Relaxed point defects in Al3In2Cu5O10 (Cmcm)

Each is one defect in a periodic cell, named by the atoms that it adds and removes. Nearby atoms may have rearranged, and its site needn't be the most stable one. Unless it was free, the lattice is the bulk crystal's, which may come from another functional.

In in place of one O atom (Al18Cu30In13O59, charge +3), loosely relaxed in r2SCAN:
120
Lattice="7.5473 7.9164 0 7.5473 -7.9164 0 0 0 -11.4021" pbc="T T T"
In 5.949 0.009 -11.332
O 4.291 -1.035 -10.451
O 7.561 -6.316 -10.412
O 6.04 -3.371 -10.426
O 9.063 -3.345 -10.423
O 7.54 -1.037 -10.368
O 10.746 -0.976 -10.421
O 1.533 -0.726 -10.434
O 13.594 -0.7 -10.417
O 11.901 1.65 -10.43
O 9.053 1.917 -10.426
O 6.036 1.989 -10.44
O 7.546 4.245 -10.414
O 4.37 4.29 -10.426
O 10.745 4.273 -10.439
In 2.567 2.118 -8.776
Cu 7.449 -6.347 -8.567
Cu 6.016 -3.381 -8.578
Cu 9.04 -3.295 -8.563
Cu 4.303 -1.349 -8.605
Cu 10.724 -0.961 -8.578
Cu 1.546 -0.738 -8.579
Cu 13.553 -0.714 -8.575
Cu 11.919 1.654 -8.584
Cu 9.06 1.918 -8.578
Cu 6.283 2.109 -8.593
Cu 10.712 4.247 -8.589
Cu 4.398 4.339 -8.571
Cu 7.594 4.283 -8.583
Cu 7.505 -1.027 -8.535
Cu 4.528 0.817 -7.995
O 7.531 4.24 -6.757
O 7.567 -6.298 -6.734
O 6.026 -3.354 -6.73
O 9.041 -3.377 -6.715
O 4.352 -0.951 -6.734
O 7.504 -1.025 -6.704
O 10.733 -0.987 -6.736
O 1.512 -0.701 -6.732
O 13.58 -0.707 -6.735
O 3.171 1.68 -6.678
O 11.883 1.656 -6.74
O 6.014 1.9 -6.722
O 9.037 1.921 -6.732
O 4.337 4.292 -6.729
O 10.74 4.3 -6.744
In 5.953 -5.282 -5.725
Al 4.537 -2.661 -5.72
Al 7.525 -2.633 -5.718
Al 10.54 -2.621 -5.724
Al 2.967 -0.006 -5.664
In 9.112 0.001 -5.723
Al 12.079 0.005 -5.726
Al 15.076 0.001 -5.729
Al 10.54 2.635 -5.728
Al 4.535 2.674 -5.665
Al 7.56 2.651 -5.716
In 5.968 5.295 -5.724
In 9.107 5.275 -5.735
In 9.086 -5.26 -5.569
In 5.981 -0.011 -5.549
O 3.199 -1.657 -4.756
O 4.326 -4.298 -4.737
O 10.75 -4.266 -4.705
O 7.497 -4.217 -4.693
O 6.007 -1.947 -4.701
O 9.04 -1.925 -4.731
O 11.887 -1.65 -4.734
O 1.487 0.705 -4.705
O 13.581 0.72 -4.738
O 4.32 1.001 -4.655
O 10.74 0.984 -4.736
O 7.561 1.07 -4.683
O 6.041 3.362 -4.747
O 9.054 3.367 -4.74
O 7.546 6.32 -4.723
Cu 4.362 -4.324 -2.886
Cu 7.495 -4.186 -2.864
Cu 10.762 -4.249 -2.861
Cu 9.065 -1.913 -2.875
Cu 3.182 -1.718 -2.921
Cu 11.91 -1.647 -2.88
Cu 1.508 0.682 -2.859
Cu 13.566 0.712 -2.883
Cu 10.727 0.97 -2.883
Cu 9.084 3.344 -2.889
Cu 6.073 3.387 -2.908
Cu 7.548 6.335 -2.885
Cu 6.004 -1.925 -2.846
Cu 7.546 1.059 -2.846
Cu 4.228 1.07 -2.747
O 3.196 -1.738 -1.083
O 6.115 3.418 -1.065
O 4.357 -4.317 -1.032
O 10.783 -4.276 -1.005
O 7.539 -4.216 -1.035
O 6.025 -1.891 -0.995
O 9.05 -1.919 -1.013
O 11.902 -1.655 -1.019
O 1.529 0.702 -1
O 13.596 0.71 -1.025
O 7.49 1.029 -1.012
O 10.743 0.97 -1.025
O 9.068 3.325 -1.034
O 7.582 6.333 -1.041
O 4.173 1.09 -0.757
In 9.107 -5.258 -0.146
Al 4.557 -2.689 -0.05
Al 2.954 -0.199 -0.142
Al 4.69 2.788 -0.131
In 5.978 -5.29 -0.037
Al 7.538 -2.621 -0.013
Al 10.549 -2.597 -0.017
In 9.102 0.001 -0.03
Al 12.085 0.008 -0.033
Al 15.082 0 -0.02
Al 7.585 2.64 -0.042
Al 10.56 2.614 -0.038
In 9.113 5.224 -0.047
In 6.002 5.335 -0.03

In in place of one O atom (Al18Cu30In13O59, charge -1), loosely relaxed in r2SCAN:
120
Lattice="7.5473 7.9164 0 7.5473 -7.9164 0 0 0 -11.4021" pbc="T T T"
In 9.131 5.261 -11.392
In 8.974 -5.36 -10.805
O 13.615 -0.716 -10.464
O 11.752 1.584 -10.488
O 6.037 -3.279 -10.438
O 9.049 -3.196 -10.372
O 4.329 -1.02 -10.44
O 7.522 -0.994 -10.414
O 10.755 -1 -10.435
O 1.448 -0.705 -10.433
O 3.364 1.543 -10.419
O 6.066 1.923 -10.444
O 9.019 1.931 -10.445
O 7.535 4.233 -10.423
O 4.346 4.277 -10.398
O 10.756 4.267 -10.442
In 6.71 -6.006 -8.9
Cu 6.011 -3.315 -8.586
Cu 7.534 -1.052 -8.583
Cu 4.37 -1.026 -8.589
Cu 10.72 -1.001 -8.587
Cu 13.581 -0.725 -8.601
Cu 1.494 -0.609 -8.578
Cu 3.621 1.47 -8.552
Cu 11.667 1.581 -8.602
Cu 6.095 1.934 -8.592
Cu 9.047 1.932 -8.592
Cu 7.525 4.221 -8.589
Cu 4.34 4.28 -8.554
Cu 10.75 4.263 -8.591
Cu 9.069 -3.286 -8.501
Cu 9.018 -5.778 -8.15
O 7.536 4.243 -6.754
O 6.031 -3.328 -6.709
O 4.341 -0.984 -6.735
O 7.547 -1.05 -6.746
O 10.738 -0.998 -6.732
O 1.514 -0.695 -6.713
O 13.591 -0.716 -6.741
O 11.828 1.642 -6.712
O 3.188 1.669 -6.679
O 6.04 1.932 -6.735
O 9.032 1.932 -6.734
O 4.324 4.282 -6.698
O 10.75 4.289 -6.738
O 9.056 -3.382 -6.623
O 7.664 -6.289 -6.527
In 5.97 -5.285 -5.772
In 5.977 0.004 -5.753
In 9.109 0.004 -5.75
In 9.125 5.283 -5.767
Al 4.546 -2.643 -5.718
Al 7.538 -2.634 -5.699
Al 10.538 -2.636 -5.699
Al 0.011 0.004 -5.686
Al 3.011 -0.005 -5.711
Al 12.07 0 -5.74
Al 4.544 2.644 -5.71
Al 7.544 2.649 -5.729
Al 10.541 2.636 -5.723
In 5.963 5.286 -5.739
In 9.119 -5.27 -5.382
O 13.544 0.696 -4.751
O 4.347 -4.306 -4.736
O 6.026 -1.889 -4.731
O 9.047 -1.89 -4.71
O 3.205 -1.678 -4.737
O 11.887 -1.656 -4.736
O 4.371 0.98 -4.736
O 10.709 0.971 -4.736
O 7.541 1.05 -4.73
O 6.045 3.364 -4.738
O 9.052 3.371 -4.744
O 7.548 6.304 -4.734
O 10.794 -4.272 -4.632
O 7.469 -4.184 -4.636
O 1.57 0.639 -4.632
Cu 4.379 -4.309 -2.882
Cu 6.015 -1.888 -2.882
Cu 9.066 -1.866 -2.864
Cu 3.174 -1.69 -2.879
Cu 11.89 -1.679 -2.879
Cu 13.496 0.626 -2.922
Cu 4.391 0.949 -2.895
Cu 10.664 0.928 -2.907
Cu 7.55 1.052 -2.891
Cu 6.012 3.354 -2.883
Cu 9.073 3.374 -2.887
Cu 7.565 6.264 -2.903
Cu 10.675 -4.332 -2.757
Cu 7.586 -4.153 -2.807
Cu 1.566 0.712 -2.791
O 13.546 0.596 -1.096
O 10.703 0.949 -1.084
O 4.35 0.951 -1.069
O 7.54 1.041 -1.059
O 7.552 6.227 -1.074
O 4.39 -4.33 -1.027
O 7.636 -4.181 -1.004
O 6.03 -1.901 -1.041
O 9.052 -1.88 -1.025
O 3.183 -1.677 -1.026
O 11.872 -1.703 -1.026
O 1.476 0.728 -0.958
O 6.009 3.345 -1.033
O 9.059 3.357 -1.035
O 10.651 -4.36 -0.91
Al 7.531 7.831 -0.176
In 6.077 -5.341 -0.108
Al 12.048 -0.018 -0.052
Al 10.556 2.614 -0.06
Al 4.566 -2.661 -0.033
Al 10.506 -2.685 -0.024
Al 7.554 -2.62 -0.024
Al 2.997 0.002 -0.043
In 5.954 0.005 -0.032
In 9.115 0.005 -0.005
Al 4.494 2.621 -0.045
Al 7.536 2.63 -0.049
In 5.942 5.25 -0.023

In in place of one O atom (Al18Cu30In13O59, charge +2, atomic moments summing to 0.8 μB), loosely relaxed in r2SCAN:
120
Lattice="7.5473 7.9164 0 7.5473 -7.9164 0 0 0 -11.4021" pbc="T T T"
Al 7.548 -2.613 -11.379
In 6.039 -5.318 -11.306
In 9.058 -5.317 -11.31
O 1.439 -0.703 -10.46
O 13.656 -0.703 -10.462
O 6.012 -3.319 -10.371
O 9.083 -3.318 -10.372
O 4.319 -0.988 -10.407
O 7.547 -1.025 -10.369
O 10.776 -0.988 -10.408
O 3.181 1.623 -10.393
O 11.913 1.622 -10.393
O 6.026 1.912 -10.417
O 9.069 1.912 -10.417
O 7.548 4.221 -10.421
O 4.344 4.278 -10.405
O 10.751 4.278 -10.405
Cu 7.555 -6.999 -9.632
Cu 4.347 -0.949 -8.564
Cu 10.748 -0.948 -8.564
Cu 1.526 -0.748 -8.598
Cu 13.571 -0.742 -8.6
Cu 6.015 1.92 -8.569
Cu 9.079 1.919 -8.569
Cu 7.549 4.209 -8.586
Cu 4.376 4.297 -8.56
Cu 10.718 4.297 -8.559
Cu 5.823 -3.138 -8.516
Cu 9.274 -3.135 -8.517
Cu 7.548 -1.007 -8.539
Cu 3.16 1.683 -8.537
Cu 11.931 1.682 -8.537
In 7.551 -4.98 -8.319
O 1.508 -0.677 -6.761
O 13.587 -0.675 -6.762
O 7.548 4.249 -6.758
O 6.039 -3.355 -6.657
O 9.055 -3.355 -6.657
O 4.352 -0.957 -6.722
O 7.547 -1.03 -6.709
O 10.743 -0.956 -6.722
O 3.163 1.709 -6.69
O 11.931 1.708 -6.69
O 6.03 1.938 -6.722
O 9.063 1.937 -6.722
O 4.33 4.317 -6.716
O 10.764 4.318 -6.715
O 7.548 -6.195 -6.574
Al 7.547 -7.889 -5.75
In 5.973 5.297 -5.75
Al 4.531 -2.606 -5.679
Al 7.547 -2.59 -5.651
Al 10.564 -2.605 -5.679
Al 3.006 0.024 -5.732
In 5.973 0.032 -5.699
In 9.121 0.032 -5.699
Al 12.088 0.024 -5.732
Al 4.552 2.664 -5.717
Al 7.547 2.663 -5.721
Al 10.542 2.663 -5.717
In 9.122 5.297 -5.747
In 5.938 -5.257 -5.48
In 9.157 -5.257 -5.479
O 7.547 6.336 -4.775
O 4.298 -4.241 -4.664
O 10.797 -4.241 -4.664
O 6.024 -1.882 -4.691
O 9.07 -1.882 -4.692
O 3.188 -1.629 -4.73
O 11.907 -1.629 -4.731
O 1.521 0.679 -4.718
O 13.573 0.679 -4.718
O 4.338 1.012 -4.72
O 10.756 1.012 -4.72
O 7.547 1.072 -4.701
O 6.044 3.385 -4.735
O 9.05 3.384 -4.734
O 7.547 -4.161 -4.609
Cu 7.546 6.233 -2.959
Cu 3.171 -1.654 -2.874
Cu 11.925 -1.654 -2.874
Cu 1.567 0.67 -2.884
Cu 13.527 0.671 -2.885
Cu 4.354 0.984 -2.867
Cu 10.74 0.984 -2.867
Cu 7.547 1.061 -2.863
Cu 6.019 3.357 -2.88
Cu 9.076 3.355 -2.88
Cu 4.357 -4.288 -2.81
Cu 10.739 -4.287 -2.81
Cu 7.546 -4.14 -2.777
Cu 6.008 -1.892 -2.835
Cu 9.087 -1.892 -2.836
O 7.548 6.168 -1.13
O 4.407 -4.336 -0.959
O 10.689 -4.335 -0.96
O 7.547 -4.22 -0.951
O 6.037 -1.921 -0.983
O 9.058 -1.921 -0.984
O 3.186 -1.675 -1.01
O 11.909 -1.675 -1.011
O 1.495 0.697 -1.043
O 13.599 0.697 -1.043
O 4.324 0.966 -1.008
O 7.547 1.021 -1.025
O 10.771 0.966 -1.008
O 6.018 3.321 -1.022
O 9.078 3.32 -1.022
Al 7.546 7.769 -0.358
Al 4.548 -2.657 -0.013
Al 10.547 -2.656 -0.014
Al 3.011 -0.015 -0.027
In 5.968 -0.002 -0.005
In 9.127 -0.002 -0.005
Al 12.083 -0.015 -0.028
Al 4.522 2.616 -0.015
Al 7.548 2.612 -0.027
Al 10.574 2.616 -0.015
In 5.959 5.22 -0.024
In 9.136 5.219 -0.024

In in place of one Cu atom (Al18Cu29In13O60, charge +2), loosely relaxed in r2SCAN:
120
Lattice="7.5473 7.9164 0 7.5473 -7.9164 0 0 0 -11.4021" pbc="T T T"
In 5.963 -5.278 -11.38
Al 10.558 -2.627 -11.399
In 5.977 -0.003 -11.393
Al 7.548 7.91 -11.399
O 7.596 -6.295 -10.389
O 6.037 -3.351 -10.396
O 9.058 -3.404 -10.405
O 7.563 -1.051 -10.379
O 4.341 -0.974 -10.395
O 10.744 -0.991 -10.393
O 1.511 -0.715 -10.392
O 13.593 -0.71 -10.393
O 11.894 1.649 -10.394
O 3.171 1.686 -10.449
O 6.025 1.922 -10.396
O 9.055 1.914 -10.402
O 7.542 4.236 -10.383
O 4.352 4.295 -10.386
O 10.747 4.295 -10.4
Cu 7.578 -6.327 -8.552
Cu 6.001 -3.337 -8.552
Cu 9.01 -3.349 -8.552
Cu 7.564 -1.058 -8.551
Cu 4.37 -1.016 -8.552
Cu 10.725 -0.959 -8.551
Cu 1.525 -0.744 -8.552
Cu 13.566 -0.711 -8.552
Cu 11.897 1.659 -8.552
Cu 6.051 1.934 -8.552
Cu 9.076 1.913 -8.552
In 2.67 2.194 -8.552
Cu 7.554 4.218 -8.552
Cu 4.415 4.339 -8.552
Cu 10.726 4.297 -8.552
O 7.596 -6.294 -6.715
O 6.037 -3.351 -6.708
O 9.058 -3.404 -6.698
O 7.564 -1.051 -6.724
O 4.341 -0.973 -6.709
O 10.744 -0.99 -6.71
O 1.512 -0.714 -6.712
O 13.594 -0.709 -6.71
O 11.895 1.65 -6.709
O 3.173 1.686 -6.653
O 6.026 1.923 -6.708
O 9.055 1.914 -6.702
O 7.543 4.237 -6.72
O 4.353 4.296 -6.718
O 10.747 4.295 -6.704
In 5.964 -5.277 -5.724
Al 4.54 -2.64 -5.697
Al 7.532 -2.632 -5.7
Al 10.558 -2.625 -5.704
Al 3.005 -0.02 -5.693
In 5.977 -0.002 -5.711
In 9.123 0.003 -5.679
Al 12.097 0.005 -5.699
Al 4.566 2.642 -5.675
Al 7.555 2.637 -5.702
Al 10.548 2.639 -5.698
In 5.987 5.282 -5.682
In 9.121 5.268 -5.693
Al 7.55 7.911 -5.706
In 9.105 -5.275 -5.473
O 4.348 -4.295 -4.707
O 10.787 -4.262 -4.695
O 7.5 -4.213 -4.676
O 6.032 -1.91 -4.709
O 9.058 -1.941 -4.713
O 3.201 -1.658 -4.705
O 11.903 -1.647 -4.709
O 1.511 0.679 -4.693
O 13.605 0.73 -4.714
O 4.342 0.985 -4.706
O 7.538 1.039 -4.691
O 10.759 0.981 -4.704
O 9.057 3.35 -4.704
O 6.045 3.356 -4.706
O 7.554 6.319 -4.691
Cu 4.369 -4.304 -2.851
Cu 7.436 -4.172 -2.85
Cu 10.816 -4.229 -2.851
Cu 6.001 -1.892 -2.851
Cu 9.076 -1.946 -2.85
Cu 3.193 -1.67 -2.851
Cu 11.918 -1.64 -2.85
Cu 1.525 0.63 -2.851
Cu 13.581 0.727 -2.851
Cu 4.373 0.966 -2.851
Cu 10.749 0.98 -2.851
Cu 7.528 1.054 -2.851
Cu 9.072 3.344 -2.85
Cu 6.045 3.352 -2.851
Cu 7.538 6.325 -2.851
O 4.348 -4.296 -0.995
O 10.787 -4.263 -1.007
O 7.5 -4.213 -1.025
O 6.032 -1.91 -0.993
O 9.058 -1.943 -0.988
O 3.2 -1.658 -0.996
O 11.901 -1.647 -0.991
O 1.51 0.679 -1.009
O 13.603 0.728 -0.987
O 4.342 0.984 -0.995
O 7.538 1.038 -1.01
O 10.757 0.98 -0.997
O 9.056 3.349 -0.997
O 6.045 3.356 -0.996
O 7.553 6.318 -1.012
In 9.105 -5.277 -0.228
Al 4.539 -2.64 -0.005
Al 7.531 -2.632 -0.001
Al 3.004 -0.02 -0.009
In 9.122 0.002 -0.022
Al 12.096 0.005 -0.003
Al 4.565 2.641 -0.027
Al 7.554 2.636 0.001
Al 10.548 2.639 -0.003
In 5.986 5.282 -0.02
In 9.12 5.267 -0.009

In in place of one Cu atom (Al18Cu29In13O60, charge +1, atomic moments summing to 0.9 μB), loosely relaxed in r2SCAN:
120
Lattice="7.5473 7.9164 0 7.5473 -7.9164 0 0 0 -11.4021" pbc="T T T"
In 5.968 -5.279 -11.389
In 5.982 -0.002 -11.388
O 3.197 1.661 -10.486
O 7.57 -6.308 -10.407
O 6.039 -3.353 -10.399
O 9.051 -3.374 -10.429
O 4.345 -0.982 -10.397
O 7.561 -1.046 -10.381
O 10.744 -0.985 -10.397
O 1.511 -0.716 -10.397
O 13.588 -0.715 -10.397
O 11.894 1.651 -10.396
O 6.036 1.924 -10.398
O 9.058 1.919 -10.402
O 7.546 4.238 -10.386
O 4.351 4.296 -10.397
O 10.748 4.294 -10.401
Cu 7.53 -6.347 -8.552
Cu 6.011 -3.342 -8.552
Cu 9.02 -3.319 -8.552
Cu 7.562 -1.055 -8.552
Cu 4.371 -1.026 -8.552
Cu 10.719 -0.964 -8.552
Cu 1.515 -0.744 -8.552
Cu 13.563 -0.717 -8.552
Cu 11.905 1.659 -8.552
Cu 6.065 1.94 -8.552
Cu 9.076 1.92 -8.552
In 2.604 2.179 -8.552
Cu 7.553 4.224 -8.552
Cu 4.398 4.336 -8.552
Cu 10.728 4.298 -8.552
O 7.569 -6.307 -6.696
O 6.039 -3.352 -6.704
O 9.051 -3.373 -6.674
O 4.345 -0.981 -6.707
O 7.561 -1.045 -6.722
O 10.745 -0.984 -6.707
O 1.511 -0.715 -6.707
O 13.588 -0.714 -6.706
O 11.894 1.653 -6.707
O 6.036 1.925 -6.706
O 9.058 1.92 -6.701
O 7.547 4.239 -6.718
O 4.351 4.297 -6.707
O 10.749 4.295 -6.703
O 3.198 1.662 -6.617
In 5.968 -5.278 -5.714
Al 4.545 -2.638 -5.699
Al 7.541 -2.632 -5.697
Al 10.551 -2.628 -5.701
Al 3.011 -0.011 -5.688
In 5.982 -0.002 -5.716
In 9.123 0.006 -5.685
Al 12.094 0.004 -5.699
Al 4.561 2.635 -5.675
Al 7.554 2.64 -5.703
Al 10.55 2.642 -5.7
In 5.979 5.279 -5.689
In 9.121 5.274 -5.697
Al 7.545 7.911 -5.7
In 9.11 -5.277 -5.524
O 4.349 -4.293 -4.705
O 10.78 -4.267 -4.69
O 7.511 -4.217 -4.674
O 6.036 -1.911 -4.709
O 9.057 -1.92 -4.703
O 3.203 -1.659 -4.704
O 11.898 -1.646 -4.707
O 1.508 0.682 -4.689
O 13.59 0.72 -4.707
O 4.371 0.968 -4.689
O 7.545 1.043 -4.691
O 10.756 0.987 -4.704
O 6.046 3.356 -4.704
O 9.058 3.355 -4.705
O 7.548 6.316 -4.69
Cu 4.37 -4.3 -2.851
Cu 7.458 -4.178 -2.85
Cu 10.801 -4.237 -2.851
Cu 6.007 -1.895 -2.851
Cu 9.076 -1.917 -2.851
Cu 3.194 -1.668 -2.851
Cu 11.912 -1.643 -2.851
Cu 1.523 0.638 -2.851
Cu 13.565 0.716 -2.851
Cu 4.415 0.941 -2.851
Cu 10.744 0.985 -2.851
Cu 7.535 1.055 -2.851
Cu 9.075 3.348 -2.851
Cu 6.043 3.351 -2.851
Cu 7.535 6.323 -2.851
O 4.349 -4.295 -0.996
O 10.78 -4.268 -1.011
O 7.511 -4.217 -1.027
O 6.036 -1.913 -0.993
O 9.057 -1.921 -0.999
O 3.203 -1.66 -0.997
O 11.897 -1.647 -0.995
O 1.508 0.681 -1.013
O 13.59 0.72 -0.994
O 4.371 0.967 -1.012
O 7.545 1.042 -1.011
O 10.755 0.986 -0.998
O 6.046 3.355 -0.997
O 9.058 3.354 -0.996
O 7.547 6.315 -1.012
In 9.109 -5.278 -0.178
Al 4.545 -2.639 -0.003
Al 7.541 -2.632 -0.004
Al 10.551 -2.629 -0.001
Al 3.011 -0.012 -0.014
In 9.122 0.005 -0.016
Al 12.094 0.002 -0.003
Al 4.56 2.633 -0.027
Al 7.554 2.638 0.001
Al 10.55 2.641 -0.002
In 5.979 5.278 -0.013
In 9.121 5.274 -0.004
Al 7.545 7.911 -0.001
